Relaxed surfaces of CaZrP2 (R-3m)

Miller indices refer to the conventional cell with roughly a = 3.9 Å, c = 19.8 Å. A slab's termination, or an adsorbate's site, needn't be the most stable one. Unless it was free, the lattice is the bulk crystal's, which may come from another functional.

A (10-14) slab (6 Ca, 12 P and 6 Zr atoms), relaxed in r2SCAN:
24
Lattice="3.8592 0 0 0 7.9687 0 0 0 29.0629" pbc="T T F"
P 0 4.524 7.459
Ca 1.93 2.351 7.551
P 0 0.177 7.666
Zr 1.93 6.29 7.828
P 1.93 6.37 10.344
Zr 0 0.296 10.354
P 1.93 2.109 10.449
Ca 0 4.221 10.368
P 0 0.269 13.032
Zr 1.93 2.12 13.146
P 0 3.973 13.243
Ca 1.93 6.103 13.172
P 1.93 2.127 15.82
Zr 0 3.98 15.917
Ca 0 7.965 15.891
P 1.93 5.83 16.031
P 0 3.99 18.614
Ca 1.93 1.879 18.695
Zr 1.93 5.803 18.709
P 0 7.698 18.719
Zr 0 7.778 21.235
P 1.93 5.923 21.397
Ca 0 3.748 21.512
P 1.93 1.576 21.603
